Relaxed structures: Al0.4375Ga0.5625P/In0.125Ga0.875P on Al0.5625Ga0.4375P(001)

Each layer is strained to the substrate's lattice, and an alloy is one quasirandom cell.

Bulk In0.125Ga0.875P, strained in its (001) plane (In0.125Ga0.875P), relaxed in r2SCAN+rVV10:
{"group": "C2", "cell": {"a": 10.902, "b": 10.902, "c": 11.059, "beta": 90.0}, "sites": [["Ga", "4c", 0.1229, 0.3749, 0.8727], ["Ga", "4c", 0.123, 0.3751, 0.3772], ["Ga", "4c", 0.1247, 0.6227, 0.6225], ["Ga", "4c", 0.1249, 0.1275, 0.128], ["Ga", "4c", 0.125, 0.1272, 0.6229], ["Ga", "4c", 0.1253, 0.6224, 0.1267], ["Ga", "4c", 0.1272, 0.8749, 0.3772], ["In", "4c", 0.127, 0.8756, 0.8729], ["P", "2a", 0, 0.25, 0], ["P", "2a", 0, 0.7376, 0], ["P", "2b", 0, 0.2519, 0.5], ["P", "2b", 0, 0.7499, 0.5], ["P", "4c", 0.0011, 0.499, 0.2521], ["P", "4c", 0.006, 0.0061, 0.2579], ["P", "4c", 0.2437, 0.2449, 0.26], ["P", "4c", 0.2444, 0.5062, 0.9918], ["P", "4c", 0.2491, 0.4992, 0.4978], ["P", "4c", 0.25, 0.2498, 0.75]]}

A superlattice of the two layers (10 Al, 34 Ga, 4 In and 48 P atoms), relaxed in r2SCAN:
96
Lattice="7.7089 0 0 0 7.7089 0 0 0 32.9341" pbc="T T T"
Al 0.018 3.877 0.692
Ga 3.832 3.876 0.742
Al 0.017 7.684 0.683
Ga 3.833 7.684 0.699
P 5.789 3.857 2.047
P 5.783 7.703 2.032
P 1.913 3.877 2.091
P 1.92 7.684 2.074
Al 1.924 1.924 3.412
Ga 5.78 1.924 3.4
Ga 5.78 5.782 3.409
Ga 1.924 5.783 3.452
P 3.857 1.926 4.764
P 7.703 1.924 4.767
P 3.863 5.781 4.779
P 7.696 5.784 4.783
Ga 3.862 0.001 6.127
Al 7.704 0.002 6.13
Ga 3.861 3.852 6.128
Ga 7.701 3.853 6.128
P 1.927 0 7.481
P 5.783 0 7.489
P 1.927 3.853 7.486
P 5.78 3.852 7.494
Al 1.925 1.923 8.843
Al 5.783 1.922 8.848
Al 1.923 5.784 8.841
Ga 5.78 5.783 8.845
P 3.856 1.917 10.193
P 7.707 1.923 10.209
P 3.854 5.789 10.197
P 7.706 5.784 10.212
Ga 3.86 3.852 11.53
Ga 3.861 0.001 11.571
Al 7.705 0 11.578
Al 7.704 3.852 11.566
P 1.932 0.007 12.929
P 5.778 0.002 12.949
P 1.95 3.842 12.888
P 5.758 3.851 12.908
Ga 1.95 5.76 14.239
Al 1.95 1.945 14.284
Ga 5.754 1.947 14.297
Ga 5.755 5.762 14.285
P 0.003 2.028 15.595
P 0.021 5.692 15.556
P 3.847 1.927 15.697
P 3.827 5.779 15.653
Ga 0.023 3.881 17.028
Ga 3.835 3.875 17.041
In 0.025 7.697 17.029
Ga 3.83 7.687 17.043
P 5.787 3.953 18.349
P 1.927 3.858 18.445
P 5.69 7.609 18.433
P 2.018 0.003 18.531
In 5.774 1.948 19.833
Ga 1.944 5.767 19.848
Ga 5.767 5.762 19.84
Ga 1.948 1.947 19.852
P 0 5.781 21.201
P 3.857 5.767 21.224
P 0.094 1.928 21.284
P 3.771 1.937 21.305
Ga 0.018 3.871 22.6
Ga 3.841 3.87 22.602
Ga 0.018 7.692 22.602
Ga 3.84 7.691 22.605
P 5.77 3.856 23.934
P 5.782 0 23.957
P 1.942 3.869 23.957
P 1.929 7.697 23.98
Ga 1.944 1.944 25.313
Ga 5.765 1.944 25.311
Ga 1.943 5.768 25.312
Ga 5.765 5.768 25.308
P 0.001 2.02 26.631
P 0.01 5.698 26.609
P 3.853 1.926 26.712
P 3.841 5.784 26.69
Ga 0.02 3.875 28.061
Ga 3.84 3.87 28.064
In 0.02 7.701 28.081
Ga 3.834 7.693 28.073
P 5.784 3.943 29.381
P 1.932 3.854 29.467
P 5.681 7.616 29.481
P 2.026 0.004 29.566
Ga 1.956 1.951 30.883
In 5.769 1.952 30.885
Ga 1.948 5.76 30.873
Ga 5.757 5.755 30.869
P 7.706 5.776 32.217
P 0.105 1.93 32.319
P 3.852 5.754 32.263
P 3.765 1.948 32.359
